Relaxed point defects in Mn2AlC (P63/mmc)

Each is one defect in a periodic cell, named by the atoms that it adds and removes. Nearby atoms may have rearranged, and its site needn't be the most stable one. Unless it was free, the lattice is the bulk crystal's, which may come from another functional.

One Al vacancy (Al23C24Mn48), relaxed in r2SCAN:
95
Lattice="-8.5634 -4.9441 0 8.5634 -4.9441 0 0 0 12.8055" pbc="T T T"
C -4.281 -7.415 0.003
C -1.428 -7.416 0.002
C 1.428 -7.416 0.002
C 4.281 -7.415 0.003
C -5.713 -4.942 0.01
C -2.855 -4.945 0.003
C 0 -4.948 0.01
C 2.855 -4.945 0.003
C 5.713 -4.942 0.01
C -1.426 -2.472 0.003
C 1.426 -2.472 0.003
C 0 -0.001 0.002
Mn -2.849 -6.595 1.091
Mn 0 -6.59 1.081
Mn 2.849 -6.595 1.091
Mn -7.134 -4.121 1.081
Mn -4.273 -4.119 1.089
Mn -1.432 -4.113 1.089
Mn 1.432 -4.113 1.089
Mn 4.273 -4.119 1.089
Mn 7.134 -4.121 1.081
Mn -2.858 -1.656 1.089
Mn 2.858 -1.656 1.089
Mn 0 -1.641 1.091
Al -2.811 -8.236 3.201
Al 2.811 -8.236 3.201
Al -4.281 -5.769 3.201
Al -1.409 -5.808 3.201
Al 1.409 -5.808 3.201
Al 4.281 -5.769 3.201
Al -7.161 -5.732 3.201
Al 7.161 -5.732 3.201
Al -2.854 -3.296 3.201
Al 0 -3.295 3.201
Al 2.854 -3.296 3.201
Mn -2.848 -6.596 5.311
Mn 0 -6.592 5.322
Mn 2.848 -6.596 5.311
Mn -7.136 -4.12 5.322
Mn -4.274 -4.119 5.313
Mn -1.432 -4.114 5.313
Mn 1.432 -4.114 5.313
Mn 4.274 -4.119 5.313
Mn 7.136 -4.12 5.322
Mn -2.857 -1.655 5.313
Mn 2.857 -1.655 5.313
Mn 0 -1.641 5.311
C -4.281 -7.415 6.4
C -1.428 -7.416 6.402
C 1.428 -7.416 6.402
C 4.281 -7.415 6.4
C -5.714 -4.941 6.393
C -2.855 -4.945 6.4
C 0 -4.95 6.393
C 2.855 -4.945 6.4
C 5.714 -4.941 6.393
C -1.426 -2.472 6.4
C 1.426 -2.472 6.4
C 0 -0.001 6.402
Mn 0 -8.24 7.482
Mn -4.282 -5.768 7.492
Mn -1.431 -5.764 7.493
Mn 1.431 -5.764 7.493
Mn 4.282 -5.768 7.492
Mn -5.703 -3.295 7.493
Mn -2.854 -3.296 7.496
Mn 0 -3.296 7.492
Mn 2.854 -3.296 7.496
Mn 5.703 -3.295 7.493
Mn -1.429 -0.83 7.493
Mn 1.429 -0.83 7.493
Al -1.425 -9.063 9.604
Al 1.425 -9.063 9.604
Al -5.706 -6.593 9.604
Al -2.858 -6.59 9.604
Al 0 -6.595 9.604
Al 2.858 -6.59 9.604
Al 5.706 -6.593 9.604
Al -4.28 -4.122 9.604
Al -1.426 -4.117 9.604
Al 1.426 -4.117 9.604
Al 4.28 -4.122 9.604
Al 0 -1.652 9.604
Mn 0 -8.24 11.728
Mn -4.281 -5.768 11.716
Mn -1.431 -5.763 11.715
Mn 1.431 -5.763 11.715
Mn 4.281 -5.768 11.716
Mn -5.703 -3.295 11.715
Mn -2.854 -3.296 11.712
Mn 0 -3.296 11.716
Mn 2.854 -3.296 11.712
Mn 5.703 -3.295 11.715
Mn -1.429 -0.83 11.715
Mn 1.429 -0.83 11.715
